Relaxed structures: amorphous Ti54Bi46 oxide

A learned potential made each cell by melting and quenching, and DFT then relaxed it at 0 K.

A cell of the glass, with its volume free (Bi16O62Ti19), relaxed in r2SCAN+rVV10:
97
Lattice="10.9626 0 0 0 10.9626 0 0 0 10.9626" pbc="T T T"
O 2.668 7.961 0.05
Ti 0.718 8.547 0.192
Ti 8.355 9.035 0.278
O 1.426 10.292 0.527
O 9.431 0.683 0.822
O 6.069 1.533 0.785
Bi 10.907 2.614 0.837
O 8.959 3.724 0.816
O 5.324 6.384 0.805
Ti 3.496 6.48 0.89
Ti 5.645 10.742 0.866
O 0.419 4.754 1.226
Bi 4.199 2.794 1.285
O 6.682 9.317 1.322
Bi 9.481 5.846 1.578
O 2.906 5.019 1.802
O 0.585 7.87 1.805
O 5.78 4.024 1.908
O 9.074 9.106 2.049
Bi 7.608 2.864 2.38
O 3.674 7.642 2.434
O 4.722 10.827 2.423
Ti 9.499 0.067 2.497
Ti 6.058 5.864 2.54
Bi 2.367 10.072 2.558
O 2.213 1.261 2.661
O 7.821 5.071 2.841
Ti 1.257 4.98 2.922
O 9.918 1.977 3.014
O 6.911 7.397 3.016
O 7.813 0.145 3.115
Ti 7.484 9.082 3.342
O 0.146 10.3 3.341
O 10.547 5.712 3.468
O 1.219 3.323 3.597
O 4.526 2.198 3.687
O 4.874 5.712 3.91
Ti 5.241 0.434 4.21
Ti 3.514 7.19 4.159
Bi 10.95 8.352 4.22
Ti 2.674 1.839 4.333
O 2.152 5.936 4.361
O 2.315 8.615 4.498
O 6.068 9.717 4.496
Ti 10.733 2.4 4.63
O 8.675 8.833 4.718
O 7.841 3.331 4.775
O 3.572 0.207 4.944
O 1.033 1.251 5.335
Bi 5.092 3.879 5.426
O 6.372 1.287 5.462
O 2.963 3.286 5.504
Bi 8.735 5.195 5.485
O 9.429 1.205 5.669
O 10.547 3.823 5.662
O 4.515 7.849 5.702
O 6.56 5.708 6.047
Ti 7.878 2.085 6.223
O 0.446 9.43 6.183
Bi 1.778 4.946 6.463
Ti 10.748 0.089 6.568
Bi 7.143 9.813 6.556
Bi 3.24 9.426 6.69
O 3.973 5.387 6.841
Ti 5.442 6.722 6.965
O 8.311 3.682 7.212
O 5.146 10.456 7.316
O 1.609 7.096 7.49
O 5.132 3.127 7.602
O 9.882 5.856 7.616
O 9.382 10.211 7.6
O 6.742 7.965 7.673
O 7.501 1.205 7.877
O 0.385 0.966 8.027
Bi 10.59 7.894 8.093
O 2.424 3.766 8.334
O 4.046 7.907 8.301
O 2.974 0.908 8.451
Bi 5.273 1.224 8.657
Ti 1.503 2.267 8.835
Ti 4.321 4.427 8.778
O 5.725 5.78 8.766
Bi 9.078 4.493 9.015
O 1.83 9.362 9.028
Ti 2.514 7.332 9.163
Bi 9.088 0.455 9.363
O 10.758 3.152 9.471
Bi 5.939 7.691 9.819
O 3.29 5.829 9.914
O 0.535 7.111 9.894
Ti 2.509 10.777 9.967
O 7.412 10.213 10.059
O 4.583 3.359 10.156
O 10.027 9.307 10.365
O 1.831 1.668 10.49
O 8.006 7.379 10.611
O 4.226 10.532 10.6

A cell of the glass, with its volume free (Bi16O62Ti19), relaxed in r2SCAN+rVV10:
97
Lattice="10.9833 0 0 0 10.9833 0 0 0 10.9833" pbc="T T T"
Bi 8.482 3.876 0.126
O 3.368 1.344 0.18
O 6.26 0.52 0.361
O 6.807 5.458 0.406
Bi 7.561 9.678 0.468
O 1.652 9.771 0.52
Bi 2.981 7.93 0.673
O 10.708 7.722 0.754
Ti 10.859 9.769 1.249
O 8.555 1.922 1.35
O 6.397 7.859 1.347
O 5.901 2.928 1.467
O 4.231 9.491 1.472
O 0.362 0.624 1.713
O 9.177 5.508 1.707
Bi 2.764 0.223 1.899
Ti 6.748 1.374 1.923
O 3.862 4.627 1.956
Ti 7.426 6.453 2.04
O 9.189 10.298 2.062
Ti 10.212 6.979 2.351
Ti 9.753 1.187 2.607
O 6.722 10.27 2.62
Ti 4.527 3.069 2.891
O 8.66 7.672 2.875
O 0.308 8.844 2.884
Bi 1.464 4.109 3.012
Ti 5.236 8.99 3.01
O 2.82 2.39 3.151
O 4.423 7.341 3.185
O 6.529 5.648 3.317
O 5.407 1.419 3.356
O 10.488 2.611 3.499
O 7.934 1.202 3.58
O 0.273 6.127 3.586
Ti 4.752 5.796 4.086
O 4.234 9.95 4.13
Ti 8.022 10.248 4.067
O 9.964 0.015 4.33
O 2.857 5.411 4.253
O 5.003 3.839 4.443
O 6.78 8.539 4.376
Ti 0.441 9.268 4.671
Bi 9.685 4.808 4.965
O 0.852 4.151 5.112
O 1.672 7.967 5.071
Bi 6.375 1.769 5.261
O 1.461 10.76 5.284
Ti 1.548 6.181 5.414
O 9.944 8.663 5.502
Bi 0.035 1.533 5.586
O 7.14 10.767 5.566
O 5.313 6.295 5.769
O 4.306 1.495 5.879
Ti 6.664 7.643 5.905
O 8.139 6.415 6.04
Bi 3.569 10.392 6.116
O 10.765 6.186 6.288
O 9.25 3.429 6.583
Bi 3.291 3.163 6.821
O 5.289 8.675 6.908
O 2.46 5.854 6.991
Ti 9.458 7.574 6.971
O 7.781 8.526 7.191
O 9.709 0.944 7.275
Bi 6.897 4.538 7.375
O 2.316 8.765 7.46
O 0.599 2.954 7.965
O 5.001 3.677 7.952
O 5.352 0.077 8.123
Bi 3.938 7.331 8.078
O 10.299 8.942 8.236
Ti 6.568 9.682 8.186
Ti 9.663 2.75 8.339
O 3.093 1.782 8.486
O 6.446 6.179 8.643
O 9.646 6.571 8.58
Bi 0.771 5.266 8.692
Ti 9.829 10.854 8.784
O 7.834 3.315 8.912
O 0.913 10.927 8.882
Ti 1.571 9.187 9.02
O 7.987 10.524 8.982
Bi 5.06 1.528 9.635
O 0.994 7.474 9.648
O 9.844 1.464 9.725
O 6.065 8.745 9.654
O 3.291 8.831 9.732
O 10.215 4.058 9.792
Bi 1.432 1.957 9.86
Ti 10.025 7.859 9.89
O 2.284 4.357 10.102
Ti 6.491 6.959 10.28
O 4.486 6.596 10.532
O 8.287 7.533 10.531
O 9.984 9.748 10.552
Bi 4.325 4.484 10.859

A cell of the glass, with its volume free (Bi16O62Ti19), relaxed in r2SCAN+rVV10:
97
Lattice="10.9676 0 0 0 10.9676 0 0 0 10.9676" pbc="T T T"
O 1.053 1.975 0.021
O 2.875 9.001 0.104
Ti 5.365 1.699 0.401
O 7.514 4.888 0.498
Bi 0.65 5.553 0.526
O 4.324 6.178 0.522
Bi 6.364 7.122 0.711
O 0.296 8.647 0.708
O 4.299 3.44 0.814
Ti 2.451 2.746 1.034
Bi 0.269 0.07 1.238
O 6.872 2.531 1.269
Ti 9.674 8.004 1.503
O 5.164 0.549 1.717
Ti 3.452 8.665 1.79
O 9.656 1.577 1.92
O 5.273 8.696 1.892
O 1.799 4.173 1.965
O 7.946 8.117 2.165
Ti 6.965 4.146 2.251
Bi 6.892 10.357 2.388
O 2.7 1.71 2.542
O 6.138 5.87 2.568
O 2.829 7.157 2.568
Bi 3.965 5.147 2.705
O 10.225 6.83 2.714
O 10.012 9.675 2.687
O 8.431 4.183 3.194
O 3.147 9.861 3.166
O 5.68 3.511 3.628
Ti 2.88 0.524 3.892
O 7.359 1.28 3.862
Bi 9.302 2.196 3.91
O 0.965 0.291 4.006
Bi 8.396 6.923 4.204
Bi 1.093 6.338 4.296
O 6.559 9.437 4.287
Ti 10.665 9.905 4.363
O 4.842 0.754 4.711
Bi 4.874 8.088 4.739
Ti 6.05 2.251 4.846
O 0.898 8.472 4.837
O 3.846 5.809 4.862
O 9.541 0.271 5.062
O 9.248 8.662 5.247
O 1.909 3.573 5.363
O 10.122 6.043 5.396
O 2.683 0.782 5.822
O 6.526 7.08 5.773
O 7.356 2.72 6.128
Bi 7.85 10.171 6.07
Bi 0.965 1.883 6.334
O 1.727 6.404 6.39
O 4.381 9.455 6.356
Ti 4.471 0.603 6.636
O 4.906 2.448 6.602
Bi 3.128 4.811 6.572
Bi 9.446 4.61 6.923
Bi 0.344 8.024 7.023
O 0.098 10.411 7.17
O 5.973 4.906 7.449
O 6.039 0.214 7.58
Ti 6.291 6.788 7.604
Ti 6.37 3.197 7.789
O 0.342 4.078 7.764
O 4.568 7.187 7.801
O 7.452 8.434 7.833
Ti 3.919 8.972 8.099
O 3.489 10.951 8.221
O 1.995 2.194 8.317
O 9.366 6.201 8.324
O 2.145 8.608 8.281
O 8.495 10.752 8.346
O 8.041 3.769 8.769
Ti 10.278 10.766 8.765
O 10.383 1.748 8.88
O 10.316 8.764 9.136
Ti 6.761 10.233 9.176
Ti 0.518 3.15 9.346
O 7.094 6.421 9.348
Ti 8.649 7.93 9.271
O 5.521 2.875 9.389
O 5.203 9.285 9.382
Ti 2.444 0.801 9.455
O 1.098 10.577 9.819
Ti 8.469 5.157 9.947
O 1.393 6.771 9.909
Bi 4.149 4.718 9.951
Ti 1.348 8.545 10.132
O 2.026 4.144 10.316
O 6.72 0.65 10.419
O 10.213 4.224 10.376
O 7.707 9.018 10.376
O 3.539 1.314 10.771
O 9.634 10.932 10.815
Bi 8.646 1.889 10.865
O 9.248 6.887 10.912

A cell of the glass, with its volume free (Bi16O62Ti19), relaxed in r2SCAN+rVV10:
97
Lattice="11.1161 0 0 0 11.1161 0 0 0 11.1161" pbc="T T T"
O 3.118 0.788 0.035
O 6.635 7.871 0.107
O 3.335 4.898 0.192
O 5.807 10.847 0.285
Ti 3.17 6.637 0.435
Ti 6.987 3.488 0.531
O 7.713 1.641 0.613
Ti 9.808 4.764 0.735
Bi 3.825 10.166 0.977
O 10.532 3.081 1.141
O 9.883 0.452 1.19
O 1.199 9.652 1.2
O 1.89 2.783 1.524
Bi 7.647 10.815 1.537
O 4.716 6.791 1.57
Bi 4.088 2.301 1.721
O 8.26 4.395 1.859
O 2.106 6.9 1.918
O 8.366 7.819 1.859
O 10.545 5.889 2.049
Ti 6.327 7.518 2.015
O 6.203 3.193 2.258
Ti 1.376 8.509 2.559
O 4.157 0.326 2.745
O 5.697 9.065 2.705
Ti 9.646 7.113 2.984
Ti 7.745 3.324 3.34
Bi 1.408 4.041 3.289
O 3.524 3.707 3.483
O 6.425 6.416 3.522
O 10.892 8.351 3.494
O 7.941 1.439 3.559
O 2.623 9.222 3.571
Bi 10.315 1.3 3.733
Bi 4.173 5.97 3.799
O 9.656 3.306 3.996
O 8.895 6.255 4.365
Bi 4.612 9.866 4.393
O 1.102 2.407 4.778
O 7.07 4.001 4.884
O 2.099 5.489 5.037
O 6.889 10.234 5.057
O 4.278 7.777 5.21
Ti 7.305 5.999 5.294
Ti 7.406 0.735 5.378
O 9.46 0.535 5.542
O 5.785 1.746 5.516
O 5.269 5.392 5.786
Bi 2.787 1.504 5.858
Bi 10.21 4.428 5.992
Ti 5.598 3.463 6.184
O 6.76 7.491 6.259
Bi 0.266 9.362 6.421
O 9.858 7.981 6.545
O 3.599 3.371 6.569
Ti 2.424 4.937 6.709
O 8.374 5.338 6.694
Ti 4.841 7.111 6.843
O 9.811 2.777 7.212
Bi 8.085 9.02 7.235
O 7.666 0.71 7.258
O 0.845 4.807 7.52
O 1.746 1.017 7.576
Ti 9.452 1.056 7.626
O 3.343 6.173 7.596
O 6.229 3.549 7.801
O 1.27 8.141 7.84
O 4.288 8.582 7.84
O 10.3 10.455 7.889
O 4.348 0.944 8.548
O 5.792 6.514 8.535
Ti 2.773 8.447 8.93
O 6.33 9.699 8.892
Bi 7.698 5.314 8.956
O 8.021 7.699 9.047
Ti 2.738 0.945 9.245
Bi 0.096 6.506 9.204
O 9.083 1.093 9.44
Bi 6.353 0.732 9.481
Ti 5.828 8.114 9.55
O 2.33 10.088 9.474
Bi 4.457 4.127 9.56
O 2.559 2.853 9.693
O 1.954 7.064 10.074
O 0.306 1.69 10.306
O 4.125 8.015 10.395
O 8.651 3.571 10.583
O 0.31 4.773 10.643
O 10.491 8.132 10.575
O 5.45 2.611 10.738
O 6.328 4.951 10.704
O 9.042 6.075 10.741
Bi 10.972 10.281 10.664
Ti 8.608 7.975 10.875
O 8.59 9.81 10.938
Ti 1.178 3.127 10.964
Ti 9.565 1.889 11.065
